Relaxed structures: Tl2CdPbS4

The Pb and Cd atoms of Tl2CdPbS4 were arranged in different patterns on the sites that they share. All patterns used one cell of 16 atoms with 4 of these sites, and the atoms and the lattice relaxed.

Tl2CdPbS4 (P4/nbm), relaxed in PBEsol (VASP):
{"group": "P4/nbm", "origin": 2, "cell": {"a": 7.668, "c": 6.756}, "sites": [["Cd", "2d", 0.25, 0.75, 0.5], ["Pb", "2c", 0.25, 0.75, 0], ["S", "8m", 0.0738, 0.5738, 0.7528], ["Tl", "2a", 0.25, 0.25, 0], ["Tl", "2b", 0.25, 0.25, 0.5]]}

Tl2CdPbS4 (P42/mcm), unstable to distortion according to a learned potential, relaxed in PBEsol (VASP):
{"group": "P4_2/mcm", "cell": {"a": 7.466, "c": 6.784}, "sites": [["Cd", "2d", 0.5, 0.5, 0.25], ["Pb", "2b", 0, 0, 0.25], ["S", "4i", 0.1903, 0.1903, 0], ["S", "4j", 0.3153, 0.3153, 0.5], ["Tl", "4e", 0, 0.5, 0.25]]}
